Relaxed structures from a DFT study of N(CH3)2 adsorbed on Mo(111)

They can include metastable forms and reference structures, such as a clean host or a free molecule. Learned potentials proposed many of the starting structures, and made any amorphous part.

A slab (C2H6Mo84N), relaxed in rev-vdW-DF2 with the first 42 atoms held:
93
Lattice="11.7814 0 0 -5.8907 10.203 0 0 0 27.5" pbc="T T F"
Mo 9.257 0.486 6
Mo 1.683 1.943 6
Mo 5.891 3.401 6
Mo -1.683 4.859 6
Mo 2.525 6.316 6
Mo 6.732 7.774 6
Mo -0.841 9.231 6
Mo 6.732 0.972 6.909
Mo -0.841 2.429 6.909
Mo 3.366 3.887 6.909
Mo 7.574 5.344 6.909
Mo 0 6.802 6.909
Mo 4.208 8.26 6.909
Mo -3.366 9.717 6.909
Mo 0 0 7.818
Mo 4.208 1.458 7.818
Mo 8.415 2.915 7.818
Mo 0.842 4.373 7.818
Mo 5.049 5.83 7.818
Mo -2.525 7.288 7.818
Mo 1.683 8.745 7.818
Mo 9.257 0.486 8.727
Mo 1.683 1.943 8.727
Mo 5.891 3.401 8.727
Mo -1.683 4.859 8.727
Mo 2.525 6.316 8.727
Mo 6.732 7.774 8.727
Mo -0.841 9.231 8.727
Mo 6.732 0.972 9.636
Mo -0.841 2.429 9.636
Mo 3.366 3.887 9.636
Mo 7.574 5.344 9.636
Mo 0 6.802 9.636
Mo 4.208 8.26 9.636
Mo -3.366 9.717 9.636
Mo 0 0 10.545
Mo 4.208 1.458 10.545
Mo 8.415 2.915 10.545
Mo 0.842 4.373 10.545
Mo 5.049 5.83 10.545
Mo -2.525 7.288 10.545
Mo 1.683 8.745 10.545
Mo 9.258 0.486 11.464
Mo 1.685 1.943 11.465
Mo 5.891 3.399 11.467
Mo -1.684 4.859 11.467
Mo 2.525 6.32 11.465
Mo 6.736 7.774 11.466
Mo -0.843 9.232 11.466
Mo 6.725 0.967 12.397
Mo -0.843 2.415 12.398
Mo 3.364 3.881 12.391
Mo 7.575 5.341 12.393
Mo -0.004 6.8 12.399
Mo 4.211 8.264 12.4
Mo -3.357 9.71 12.355
Mo 4.193 1.439 13.301
Mo 8.413 2.912 13.289
Mo 0.83 4.374 13.292
Mo 5.038 5.833 13.289
Mo -2.53 7.303 13.301
Mo 1.681 8.745 13.294
Mo -5.874 10.199 13.298
Mo 1.678 1.927 14.242
Mo 6.734 7.785 14.249
Mo 9.251 0.482 14.281
Mo 5.878 3.388 14.284
Mo -1.693 4.863 14.286
Mo 2.519 6.322 14.281
Mo -0.866 9.232 14.294
Mo 6.717 0.968 15.027
Mo -0.836 2.396 15.027
Mo 3.347 3.882 15.012
Mo 7.556 5.344 15.013
Mo -0.01 6.808 15.029
Mo 4.229 8.281 15.031
Mo -3.383 9.711 15.089
Mo 8.409 2.909 15.736
Mo 0.827 4.381 15.733
Mo 5.037 5.812 15.733
Mo 1.685 8.745 15.741
Mo 4.245 1.526 15.779
Mo -2.511 7.197 15.776
Mo -5.886 10.202 15.829
N -4.146 9.872 17.142
H 2.234 1.725 17.365
H 7.27 7.798 17.41
C 2.308 0.775 17.927
C -4.064 8.65 17.952
H 3.371 0.57 18.197
H -3.004 8.417 18.215
H 1.766 0.92 18.883
H -4.608 8.758 18.911

A slab (C2H6Mo84N), relaxed in rev-vdW-DF2 with the first 42 atoms held:
93
Lattice="11.7814 0 0 -5.8907 10.203 0 0 0 27.5" pbc="T T F"
Mo 9.257 0.486 6
Mo 1.683 1.943 6
Mo 5.891 3.401 6
Mo -1.683 4.859 6
Mo 2.525 6.316 6
Mo 6.732 7.774 6
Mo -0.841 9.231 6
Mo 6.732 0.972 6.909
Mo -0.841 2.429 6.909
Mo 3.366 3.887 6.909
Mo 7.574 5.344 6.909
Mo 0 6.802 6.909
Mo 4.208 8.26 6.909
Mo -3.366 9.717 6.909
Mo 0 0 7.818
Mo 4.208 1.458 7.818
Mo 8.415 2.915 7.818
Mo 0.842 4.373 7.818
Mo 5.049 5.83 7.818
Mo -2.525 7.288 7.818
Mo 1.683 8.745 7.818
Mo 9.257 0.486 8.727
Mo 1.683 1.943 8.727
Mo 5.891 3.401 8.727
Mo -1.683 4.859 8.727
Mo 2.525 6.316 8.727
Mo 6.732 7.774 8.727
Mo -0.841 9.231 8.727
Mo 6.732 0.972 9.636
Mo -0.841 2.429 9.636
Mo 3.366 3.887 9.636
Mo 7.574 5.344 9.636
Mo 0 6.802 9.636
Mo 4.208 8.26 9.636
Mo -3.366 9.717 9.636
Mo 0 0 10.545
Mo 4.208 1.458 10.545
Mo 8.415 2.915 10.545
Mo 0.842 4.373 10.545
Mo 5.049 5.83 10.545
Mo -2.525 7.288 10.545
Mo 1.683 8.745 10.545
Mo 9.26 0.489 11.469
Mo 1.689 1.935 11.461
Mo 5.889 3.402 11.468
Mo -1.695 4.861 11.457
Mo 2.533 6.325 11.459
Mo 6.733 7.775 11.467
Mo -0.841 9.229 11.47
Mo 6.73 0.967 12.407
Mo -0.843 2.428 12.4
Mo 3.364 3.884 12.399
Mo 7.571 5.342 12.403
Mo -0.001 6.793 12.395
Mo 4.207 8.257 12.404
Mo -3.369 9.714 12.406
Mo 0.835 4.376 13.195
Mo 11.775 0.008 13.292
Mo 4.202 1.461 13.291
Mo 8.415 2.913 13.292
Mo 5.044 5.828 13.292
Mo -2.522 7.285 13.293
Mo 1.671 8.738 13.291
Mo 9.24 0.478 14.297
Mo 1.66 1.989 14.282
Mo 5.895 3.401 14.298
Mo -1.66 4.845 14.281
Mo 2.503 6.284 14.277
Mo 6.725 7.775 14.298
Mo -0.853 9.233 14.307
Mo 6.727 0.969 15.03
Mo -0.83 2.447 15.032
Mo 3.341 3.89 15.027
Mo 7.575 5.345 15.021
Mo 0.012 6.742 15.029
Mo 4.196 8.25 15.018
Mo -3.383 9.73 15.021
Mo 4.203 1.452 15.734
Mo 8.405 2.91 15.739
Mo 5.047 5.827 15.74
Mo -2.536 7.284 15.733
Mo 1.674 8.735 15.731
Mo 5.879 10.195 15.736
Mo 0.827 4.382 15.926
H 1.519 2.208 17.922
N 0.92 4.229 17.886
H 0.341 6.233 18.21
C 1.306 3.031 18.617
C 0.63 5.34 18.782
H 2.213 3.222 19.225
H 0.496 2.715 19.303
H 1.518 5.589 19.395
H -0.198 5.08 19.469

A slab (C2H6Mo84N), relaxed in rev-vdW-DF2 with the first 42 atoms held:
93
Lattice="11.7814 0 0 -5.8907 10.203 0 0 0 27.5" pbc="T T F"
Mo 9.257 0.486 6
Mo 1.683 1.943 6
Mo 5.891 3.401 6
Mo -1.683 4.859 6
Mo 2.525 6.316 6
Mo 6.732 7.774 6
Mo -0.841 9.231 6
Mo 6.732 0.972 6.909
Mo -0.841 2.429 6.909
Mo 3.366 3.887 6.909
Mo 7.574 5.344 6.909
Mo 0 6.802 6.909
Mo 4.208 8.26 6.909
Mo -3.366 9.717 6.909
Mo 0 0 7.818
Mo 4.208 1.458 7.818
Mo 8.415 2.915 7.818
Mo 0.842 4.373 7.818
Mo 5.049 5.83 7.818
Mo -2.525 7.288 7.818
Mo 1.683 8.745 7.818
Mo 9.257 0.486 8.727
Mo 1.683 1.943 8.727
Mo 5.891 3.401 8.727
Mo -1.683 4.859 8.727
Mo 2.525 6.316 8.727
Mo 6.732 7.774 8.727
Mo -0.841 9.231 8.727
Mo 6.732 0.972 9.636
Mo -0.841 2.429 9.636
Mo 3.366 3.887 9.636
Mo 7.574 5.344 9.636
Mo 0 6.802 9.636
Mo 4.208 8.26 9.636
Mo -3.366 9.717 9.636
Mo 0 0 10.545
Mo 4.208 1.458 10.545
Mo 8.415 2.915 10.545
Mo 0.842 4.373 10.545
Mo 5.049 5.83 10.545
Mo -2.525 7.288 10.545
Mo 1.683 8.745 10.545
Mo 9.262 0.493 11.461
Mo 1.682 1.943 11.467
Mo 5.892 3.4 11.47
Mo -1.68 4.861 11.469
Mo 2.53 6.306 11.459
Mo 6.73 7.775 11.467
Mo -0.853 9.233 11.458
Mo 6.728 0.964 12.4
Mo -0.844 2.423 12.405
Mo 3.363 3.878 12.405
Mo 7.572 5.338 12.406
Mo 0.001 6.8 12.396
Mo 4.204 8.252 12.4
Mo -3.369 9.713 12.403
Mo 1.674 8.738 13.202
Mo 4.206 1.454 13.292
Mo 8.404 2.91 13.292
Mo 0.833 4.377 13.291
Mo 5.043 5.832 13.291
Mo -2.521 7.283 13.292
Mo 5.88 10.197 13.293
Mo 9.221 0.449 14.273
Mo 1.674 1.939 14.298
Mo 5.878 3.404 14.301
Mo -1.695 4.85 14.303
Mo 2.51 6.344 14.282
Mo 6.733 7.769 14.294
Mo -0.816 9.226 14.28
Mo 6.733 0.943 15.028
Mo -0.859 2.409 15.019
Mo 3.353 3.886 15.021
Mo 7.564 5.343 15.028
Mo 0.029 6.837 15.031
Mo 4.178 8.26 15.029
Mo -3.366 9.712 15.019
Mo 4.195 1.456 15.739
Mo 8.405 2.915 15.734
Mo 0.831 4.364 15.732
Mo 5.041 5.826 15.737
Mo -2.533 7.285 15.733
Mo 5.887 10.198 15.739
Mo 1.665 8.731 15.921
H 9.099 0.367 17.871
N 1.855 8.958 17.867
H 0.518 7.358 18.215
C 2.667 9.928 18.58
C 1.119 8.089 18.778
H 7.925 0.366 19.225
H 3.405 9.418 19.23
H 1.814 7.534 19.437
H 0.436 8.681 19.417
